Relaxed surfaces of ZnFe3 (P42/mcm)

Miller indices refer to the conventional cell with roughly a = 8.3 Å, c = 2.9 Å. A slab's termination, or an adsorbate's site, needn't be the most stable one. Unless it was free, the lattice is the bulk crystal's, which may come from another functional.

A (111) slab (48 Fe and 16 Zn atoms, net moment 131.1 μB), relaxed in r2SCAN:
64
Lattice="8.5822 0 0 1.0526 8.5174 0 0 0 24.7421" pbc="T T F"
Fe 2.38 0.311 7.249
Fe 0.6 2.324 7.249
Zn 9.548 8.44 7.643
Fe 6.614 2.13 7.852
Fe 4.669 4.128 7.87
Fe 2.925 6.303 7.852
Zn 9.006 5.998 8.207
Zn 7.057 8.202 8.207
Fe 4.158 1.793 8.446
Fe 2.289 3.906 8.446
Zn 6.516 5.76 8.712
Fe 8.397 3.682 8.989
Fe 4.684 7.882 8.989
Fe 1.777 1.571 9.152
Fe 7.937 1.396 9.723
Fe 6.039 3.451 9.74
Fe 4.165 5.571 9.74
Fe 2.359 7.706 9.723
Fe 5.546 1.117 10.353
Fe 3.634 3.213 10.436
Fe 1.789 5.368 10.353
Zn 8.524 7.535 10.353
Zn 7.945 5.1 10.983
Zn 6.036 7.259 10.983
Fe 3.145 0.838 11.071
Fe 1.218 3.019 11.071
Fe 0.734 0.649 11.705
Fe 7.386 2.741 11.696
Zn 5.483 4.847 11.746
Fe 3.626 6.994 11.696
Fe 6.882 0.476 12.347
Fe 1.317 6.772 12.347
Fe 5.019 2.458 12.395
Fe 3.055 4.68 12.395
Fe 4.515 0.194 13.046
Fe 2.586 2.286 13.037
Fe 0.746 4.458 13.046
Zn 7.471 6.604 12.996
Fe 8.756 2.096 13.671
Fe 3.154 8.433 13.671
Zn 6.918 4.192 13.759
Zn 5.009 6.352 13.759
Fe 9.32 8.239 14.306
Fe 6.355 1.818 14.389
Zn 4.431 3.917 14.389
Fe 2.583 6.084 14.389
Fe 3.965 1.539 15.019
Fe 2.013 3.746 15.019
Fe 8.789 5.881 15.002
Fe 6.915 8.001 15.002
Fe 1.542 1.363 15.59
Fe 8.27 3.57 15.753
Fe 4.557 7.77 15.753
Zn 6.438 5.691 16.03
Fe 7.744 1.142 16.296
Fe 2.083 7.545 16.296
Zn 5.897 3.25 16.535
Zn 3.949 5.454 16.535
Fe 5.288 0.804 16.89
Fe 1.447 5.149 16.89
Fe 8.285 7.324 16.872
Zn 3.406 3.011 17.1
Fe 2.719 0.61 17.493
Fe 0.939 2.623 17.493

A (211) slab (60 Fe and 20 Zn atoms, net moment 163.4 μB), relaxed in r2SCAN:
80
Lattice="8.5822 0 0 -2.1051 9.8144 0 0 0 25.0959" pbc="T T F"
Fe 1.24 2.053 7.224
Fe 0.731 4.523 7.233
Fe 0.273 7.069 7.273
Fe -0.341 9.47 7.271
Zn 7.375 2.602 7.535
Zn 6.821 5.087 7.505
Fe 6.388 7.585 7.632
Fe 7.957 0.156 7.749
Zn 4.311 5.511 7.84
Zn 4.916 3.038 8.088
Fe 5.509 0.578 8.217
Fe 3.942 8.027 8.17
Fe 2.518 3.494 8.701
Fe 1.99 5.94 8.757
Fe 3.102 1.04 8.852
Fe 1.536 8.425 8.864
Fe 0.718 1.349 9.441
Fe 0.217 3.789 9.396
Fe -0.347 6.236 9.388
Fe -0.883 8.71 9.445
Fe 6.876 1.723 9.94
Zn 5.823 6.686 9.917
Fe 5.267 9.151 9.918
Zn 6.404 4.184 9.976
Fe 4.495 2.173 10.508
Zn 3.918 4.622 10.472
Zn 3.372 7.146 10.489
Fe 2.912 9.623 10.51
Fe 2.59 0.144 11.136
Fe 2.081 2.605 11.103
Fe 1.506 5.047 11.065
Fe 0.961 7.466 11.107
Fe 0.182 0.519 11.718
Fe -0.339 2.954 11.693
Fe -0.806 5.432 11.692
Fe -1.352 7.864 11.719
Fe 6.346 0.969 12.245
Fe 5.818 3.316 12.276
Zn 5.355 5.796 12.301
Zn 4.829 8.34 12.255
Fe 3.978 1.405 12.82
Zn 2.862 6.195 12.841
Zn 2.336 8.74 12.795
Fe 3.45 3.752 12.851
Fe 1.553 1.767 13.403
Fe 1.033 4.202 13.378
Fe 0.461 6.671 13.377
Fe -0.085 9.103 13.404
Fe 7.716 2.116 13.993
Fe 7.206 4.577 13.96
Fe 6.731 7.069 13.989
Fe 6.185 9.489 14.031
Zn 5.879 0.099 14.624
Fe 5.301 2.548 14.588
Fe 4.779 4.913 14.586
Zn 4.319 7.389 14.607
Zn 3.392 0.538 15.12
Fe 2.92 2.998 15.156
Fe 2.424 5.385 15.177
Zn 1.868 7.85 15.179
Fe 0.997 0.932 15.7
Fe 0.497 3.372 15.655
Fe -0.007 5.826 15.651
Fe -0.543 8.299 15.707
Fe 6.694 3.681 16.244
Fe 6.155 6.11 16.232
Fe 5.701 8.596 16.339
Fe 7.279 1.228 16.395
Fe 4.288 4.143 16.879
Fe 3.749 6.509 16.926
Zn 4.881 1.683 17.008
Fe 1.839 4.565 17.347
Zn 3.38 9.025 17.256
Fe 1.304 6.951 17.464
Zn 2.421 2.119 17.561
Zn 0.87 9.449 17.591
Fe -0.55 5.066 17.825
Fe -1.164 7.467 17.823
Fe 0.483 0.198 17.863
Fe -0.026 2.668 17.872

A (111) slab (48 Fe and 16 Zn atoms, net moment 130.5 μB), relaxed in r2SCAN with the first 24 atoms held:
64
Lattice="8.5822 0 0 1.0526 8.5174 0 0 0 24.1201" pbc="T T F"
Fe 4.495 0.218 10.426
Fe 2.596 2.295 10.401
Fe 0.767 4.435 10.426
Zn 7.464 6.598 10.436
Fe 8.779 2.061 11.068
Zn 6.938 4.144 11.068
Zn 4.964 6.377 11.068
Fe 3.122 8.46 11.068
Fe 6.354 1.786 11.711
Zn 4.438 3.923 11.7
Fe 2.552 6.087 11.711
Fe 9.306 8.226 11.736
Fe 3.969 1.551 12.384
Fe 2.026 3.749 12.384
Fe 8.823 5.842 12.41
Fe 6.88 8.04 12.41
Fe 1.543 1.364 13.058
Fe 8.297 3.504 13.083
Zn 6.411 5.668 13.093
Fe 4.495 7.804 13.083
Fe 7.727 1.131 13.725
Zn 5.885 3.214 13.725
Zn 3.911 5.447 13.725
Fe 2.07 7.53 13.725
Fe 6.062 3.323 7.176
Fe 4.042 5.609 7.176
Fe 8.006 1.405 7.26
Fe 2.376 7.774 7.26
Zn 8.472 7.489 7.611
Fe 5.598 1.093 7.783
Fe 1.771 5.421 7.783
Fe 3.689 3.261 7.874
Zn 7.931 5.061 8.225
Zn 5.996 7.251 8.225
Fe 3.108 0.885 8.438
Fe 1.259 2.976 8.438
Fe 0.715 0.632 9.129
Fe 7.422 2.754 9.07
Zn 5.527 4.886 9.066
Fe 3.643 7.028 9.07
Fe 6.89 0.426 9.739
Fe 5.046 2.476 9.731
Fe 3.077 4.704 9.731
Fe 1.268 6.786 9.739
Fe 5.297 0.887 14.4
Zn 3.403 3.009 14.358
Fe 1.53 5.148 14.4
Fe 8.261 7.303 14.366
Fe 2.896 0.632 15.033
Fe 0.983 2.797 15.033
Fe 7.737 4.914 15.036
Fe 5.826 7.076 15.036
Fe 0.516 0.456 15.704
Fe 7.264 2.61 15.781
Fe 3.481 6.889 15.781
Zn 5.379 4.756 16.033
Fe 6.66 0.221 16.292
Fe 1.037 6.583 16.292
Zn 4.821 2.325 16.525
Zn 2.899 4.499 16.525
Fe 7.252 6.411 16.838
Fe 9.003 4.229 16.862
Fe 5.302 8.417 16.862
Zn 2.289 2.024 17.017

A (201) slab (60 Fe and 20 Zn atoms, net moment 163.2 μB), relaxed in r2SCAN:
80
Lattice="8.0387 0 0 0 10.0376 0 0 0 26.1905" pbc="T T F"
Zn 6.979 9.901 7.117
Fe 7.015 7.369 7.313
Fe 2.991 7.526 7.305
Fe 3.19 9.974 7.286
Zn 1.018 0.956 8.155
Zn 1.207 3.488 8.17
Fe 4.802 3.422 8.319
Fe 1.034 6.112 8.253
Fe 0.977 8.517 8.285
Fe 4.937 6.083 8.363
Fe 5.031 8.519 8.354
Fe 5.062 0.917 8.455
Zn 7.012 4.564 8.875
Fe 3.051 1.922 9.332
Zn 7.077 2.024 9.348
Fe 3.054 4.514 9.474
Fe 3.009 9.423 9.548
Fe 7.023 9.44 9.526
Fe 2.992 6.972 9.6
Fe 7.052 6.964 9.559
Fe 4.959 2.773 10.602
Fe 5.053 5.277 10.612
Fe 0.986 0.259 10.682
Fe 4.999 0.27 10.746
Zn 1.087 2.759 10.697
Zn 0.975 5.356 10.656
Fe 0.968 7.897 10.711
Fe 5.021 7.821 10.772
Fe 3.07 3.719 11.837
Zn 6.993 3.679 11.771
Fe 2.996 1.187 11.885
Fe 7.04 1.159 11.861
Fe 3.075 6.194 11.923
Zn 6.975 6.261 11.913
Fe 7.033 8.778 11.931
Fe 3.005 8.726 11.957
Fe 5.018 2.075 13.037
Fe 4.981 4.593 13.01
Fe 0.973 2.025 13.101
Zn 1.048 4.542 13.086
Zn 1.048 7.157 13.104
Fe 0.973 9.674 13.089
Fe 4.981 7.106 13.18
Fe 5.018 9.625 13.153
Fe 3.005 2.973 14.234
Fe 2.996 0.474 14.306
Fe 7.04 0.503 14.329
Fe 7.033 2.921 14.26
Zn 6.975 5.438 14.277
Fe 3.075 5.506 14.268
Fe 3.07 7.98 14.354
Zn 6.993 8.02 14.42
Fe 4.999 1.392 15.444
Fe 5.021 3.879 15.419
Fe 0.986 1.403 15.508
Fe 0.968 3.802 15.48
Zn 0.975 6.343 15.534
Zn 1.087 8.94 15.494
Fe 5.053 6.422 15.578
Fe 4.959 8.927 15.588
Fe 3.009 2.276 16.643
Fe 2.992 4.727 16.59
Fe 7.052 4.736 16.632
Fe 7.023 2.259 16.665
Fe 3.054 7.185 16.716
Zn 7.077 9.675 16.843
Fe 3.051 9.777 16.858
Zn 7.012 7.135 17.316
Fe 5.062 0.745 17.735
Fe 5.031 3.181 17.837
Fe 4.937 5.616 17.827
Fe 0.977 3.182 17.906
Fe 1.034 5.587 17.937
Fe 4.802 8.277 17.871
Zn 1.018 0.706 18.035
Zn 1.207 8.212 18.02
Fe 3.19 1.725 18.904
Fe 2.991 4.174 18.886
Fe 7.015 4.33 18.877
Zn 6.979 1.799 19.073

A (201) slab (60 Fe and 20 Zn atoms, net moment 163.7 μB), relaxed in r2SCAN:
80
Lattice="8.0387 0 0 0 10.0376 0 0 0 25.0339" pbc="T T F"
Zn 6.849 4.276 7.026
Zn 6.944 1.769 7.111
Fe 6.8 6.864 7.124
Fe 3.1 1.735 7.233
Fe 3.195 4.299 7.208
Fe 3.149 6.869 7.222
Fe 7.071 9.307 7.248
Fe 2.978 9.322 7.266
Zn 0.981 5.459 7.767
Zn 1.01 2.905 8.099
Fe 0.952 7.92 8.194
Fe 5.027 0.329 8.319
Fe 1.007 0.356 8.316
Fe 4.964 2.863 8.261
Fe 5.025 5.399 8.32
Fe 5.021 7.912 8.387
Fe 2.994 6.174 9.45
Fe 3.028 1.178 9.54
Fe 7.019 1.151 9.525
Fe 3.05 3.671 9.477
Zn 7.065 6.238 9.521
Fe 7.061 8.766 9.524
Zn 6.988 3.651 9.564
Fe 2.988 8.719 9.557
Zn 1.042 4.604 10.633
Fe 0.977 2.081 10.666
Fe 5.027 2.092 10.723
Fe 4.967 4.607 10.688
Fe 4.964 7.086 10.728
Zn 1.064 7.19 10.673
Fe 5.023 9.625 10.749
Fe 0.985 9.695 10.686
Fe 3.021 0.489 11.941
Fe 7.049 0.516 11.922
Fe 3.006 2.979 11.905
Zn 6.99 5.434 11.95
Fe 3.049 5.498 11.866
Fe 3.076 8.002 11.942
Zn 6.98 8.033 11.906
Fe 7.049 2.922 11.957
Fe 0.989 1.44 13.077
Fe 5.033 1.383 13.129
Fe 0.99 3.846 13.112
Fe 5.018 3.873 13.093
Zn 1.058 6.366 13.127
Fe 4.962 6.397 13.092
Zn 1.049 8.965 13.084
Fe 4.99 8.901 13.168
Fe 3.012 2.269 14.311
Fe 7.054 4.705 14.348
Fe 3.016 4.774 14.285
Fe 3.075 7.313 14.306
Fe 3.072 9.793 14.346
Fe 7.062 2.28 14.368
Zn 6.975 7.21 14.361
Zn 6.997 9.796 14.401
Zn 1.051 0.711 15.47
Fe 1.02 3.21 15.508
Fe 5.011 3.183 15.494
Fe 0.977 5.634 15.51
Fe 5.05 5.681 15.477
Zn 0.974 8.161 15.513
Fe 4.989 0.69 15.557
Fe 5.044 8.225 15.584
Fe 3.018 6.487 16.647
Fe 3.012 4.032 16.715
Fe 7.031 4.006 16.718
Fe 3.014 9 16.714
Fe 3.074 1.498 16.773
Fe 7.087 6.479 16.84
Zn 7.029 1.456 16.935
Zn 7.057 8.94 17.267
Fe 4.844 0.063 17.826
Fe 4.939 2.627 17.8
Fe 0.967 5.092 17.786
Fe 5.06 5.077 17.768
Fe 4.89 7.53 17.812
Zn 1.095 2.592 17.923
Fe 1.239 7.535 17.91
Zn 1.189 0.086 18.008

A (101) slab (48 Fe and 16 Zn atoms, net moment 130.6 μB), relaxed in r2SCAN with the first 24 atoms held:
64
Lattice="8.0387 0 0 0 8.5822 0 0 0 25.3819" pbc="T T F"
Fe 7.047 6.762 10.59
Fe 3.067 0.65 11.271
Zn 6.985 0.592 11.293
Fe 5.019 4.934 11.274
Fe 0.992 4.977 11.258
Fe 3.067 3.034 11.984
Zn 6.985 3.092 11.962
Fe 0.992 7.289 11.998
Fe 5.019 7.333 11.981
Zn 1.054 1.118 12.7
Fe 4.972 1.176 12.679
Fe 3.02 5.46 12.682
Fe 7.047 5.504 12.665
Zn 1.054 3.618 13.37
Fe 4.972 3.561 13.392
Fe 7.047 7.815 13.405
Fe 3.02 7.859 13.389
Zn 6.985 1.645 14.108
Fe 3.067 1.702 14.086
Fe 0.992 6.03 14.073
Fe 5.019 5.986 14.089
Fe 3.067 4.087 14.799
Zn 6.985 4.145 14.778
Fe 5.019 8.385 14.797
Zn 1.02 7.453 7.143
Zn 1.202 1.365 7.642
Fe 4.807 1.328 7.849
Fe 7.095 5.624 7.914
Fe 3.004 5.734 7.936
Zn 6.851 8.162 8.274
Fe 1.022 3.94 8.409
Fe 4.979 3.906 8.547
Fe 3.099 8.17 8.482
Zn 7.024 2.147 8.743
Fe 3.04 2.054 9.166
Fe 1.009 6.214 9.213
Fe 5.04 6.315 9.185
Zn 1.024 0.05 9.899
Fe 4.992 0.127 9.882
Fe 3.015 4.423 9.933
Fe 7.053 4.396 9.863
Fe 5.033 2.508 10.519
Zn 0.995 2.55 10.546
Fe 3.027 6.825 10.594
Fe 0.987 8.318 14.807
Zn 1.02 2.161 15.527
Fe 5.008 2.24 15.522
Fe 3.014 6.5 15.485
Fe 7.048 6.551 15.517
Fe 3.008 0.342 16.14
Fe 7.073 0.329 16.198
Fe 4.996 4.625 16.184
Zn 1.012 4.567 16.319
Fe 3.029 2.755 16.926
Fe 5.031 7.034 16.883
Fe 1.011 6.98 16.961
Zn 7.077 2.667 17.155
Fe 5.004 0.889 17.504
Fe 1.017 0.684 17.591
Fe 3.124 5.239 17.552
Zn 6.939 5.202 17.696
Fe 4.885 3.423 18.18
Fe 3.07 7.719 18.157
Fe 7.02 7.734 18.164

A (001) slab (48 Fe and 16 Zn atoms, net moment 132.3 μB), relaxed in r2SCAN:
64
Lattice="8.0387 0 0 0 8.0387 0 0 0 24.6594" pbc="T T F"
Zn 1.048 1.048 6.942
Zn 6.99 6.99 6.942
Fe 4.858 0.996 7.121
Fe 7.042 3.18 7.121
Fe 0.996 4.858 7.121
Fe 3.18 7.042 7.121
Fe 3.019 3.019 7.203
Fe 5.019 5.019 7.203
Zn 6.995 1.044 8.465
Zn 1.044 6.995 8.465
Fe 3.004 0.982 8.553
Fe 0.982 3.004 8.553
Fe 5.036 3.002 8.59
Fe 3.002 5.036 8.59
Fe 7.056 5.035 8.553
Fe 5.035 7.056 8.553
Zn 1.014 1.014 10.086
Fe 4.982 0.992 10.055
Fe 3.014 3.014 10.088
Fe 7.047 3.057 10.055
Fe 0.992 4.982 10.055
Fe 5.025 5.025 10.088
Fe 3.057 7.047 10.055
Zn 7.025 7.025 10.086
Fe 3.067 0.986 11.564
Zn 6.972 1.067 11.594
Fe 5.025 3.013 11.585
Fe 0.986 3.067 11.564
Fe 3.013 5.025 11.585
Fe 7.053 4.972 11.564
Zn 1.067 6.972 11.594
Fe 4.972 7.053 11.564
Fe 4.972 0.986 13.096
Zn 1.067 1.067 13.065
Fe 3.013 3.013 13.075
Fe 7.053 3.067 13.096
Fe 0.986 4.972 13.096
Fe 5.025 5.025 13.075
Zn 6.972 6.972 13.065
Fe 3.067 7.053 13.096
Fe 3.057 0.992 14.604
Zn 7.025 1.014 14.573
Fe 5.025 3.014 14.571
Fe 0.992 3.057 14.604
Fe 3.014 5.025 14.571
Fe 7.047 4.982 14.604
Zn 1.014 7.025 14.573
Fe 4.982 7.047 14.604
Fe 5.035 0.982 16.107
Fe 3.002 3.002 16.069
Fe 7.056 3.004 16.107
Fe 0.982 5.035 16.107
Fe 5.036 5.036 16.069
Fe 3.004 7.056 16.107
Zn 1.044 1.044 16.195
Zn 6.995 6.995 16.195
Fe 3.18 0.996 17.539
Fe 5.019 3.019 17.456
Fe 0.996 3.18 17.539
Fe 7.042 4.858 17.539
Fe 3.019 5.019 17.456
Fe 4.858 7.042 17.539
Zn 6.99 1.048 17.718
Zn 1.048 6.99 17.718

A (101) slab (48 Fe and 16 Zn atoms, net moment 131.2 μB), relaxed in r2SCAN:
64
Lattice="8.0387 0 0 0 8.5822 0 0 0 24.7312" pbc="T T F"
Zn 1.146 2.378 7.068
Fe 4.82 2.318 7.155
Fe 7.005 6.633 7.248
Fe 3.066 6.683 7.245
Zn 7.01 0.668 7.662
Fe 3.058 0.58 7.824
Fe 1.034 5.04 7.754
Fe 4.949 4.935 7.866
Zn 6.998 3.261 7.992
Fe 1.01 7.349 8.431
Fe 3.063 3.075 8.477
Fe 5.016 7.357 8.52
Zn 1.035 1.109 9.248
Fe 4.998 1.159 9.193
Fe 7.065 5.464 9.212
Fe 2.998 5.46 9.274
Fe 5.048 3.563 9.829
Zn 0.99 3.618 9.857
Fe 7.047 7.845 9.852
Fe 3.011 7.869 9.922
Fe 3.072 1.708 10.579
Zn 7.002 1.7 10.569
Fe 0.981 6.042 10.599
Fe 5.029 5.98 10.638
Fe 3.078 4.073 11.312
Zn 6.982 4.157 11.328
Fe 0.983 8.334 11.322
Fe 5.032 8.381 11.303
Zn 1.067 2.172 12.014
Fe 4.971 2.233 11.965
Fe 3.016 6.506 12.032
Fe 7.04 6.566 12.007
Fe 3.016 0.335 12.699
Fe 7.04 0.275 12.724
Zn 1.067 4.669 12.717
Fe 4.971 4.609 12.766
Zn 6.982 2.685 13.403
Fe 3.078 2.769 13.419
Fe 5.032 7.043 13.428
Fe 0.983 7.09 13.409
Fe 0.981 0.8 14.132
Fe 5.029 0.861 14.093
Fe 3.072 5.134 14.152
Zn 7.002 5.141 14.162
Fe 3.011 7.555 14.809
Zn 0.99 3.224 14.874
Fe 5.048 3.279 14.902
Fe 7.047 7.579 14.879
Fe 2.998 1.381 15.458
Fe 7.065 1.378 15.519
Zn 1.035 5.732 15.484
Fe 4.998 5.683 15.538
Fe 5.016 8.066 16.211
Fe 3.063 3.767 16.254
Fe 1.01 8.075 16.3
Zn 6.998 3.581 16.739
Fe 4.949 1.907 16.865
Fe 3.058 6.261 16.907
Fe 1.034 1.801 16.977
Zn 7.01 6.173 17.069
Fe 3.066 0.159 17.487
Fe 7.005 0.209 17.483
Fe 4.82 4.524 17.577
Zn 1.146 4.464 17.663
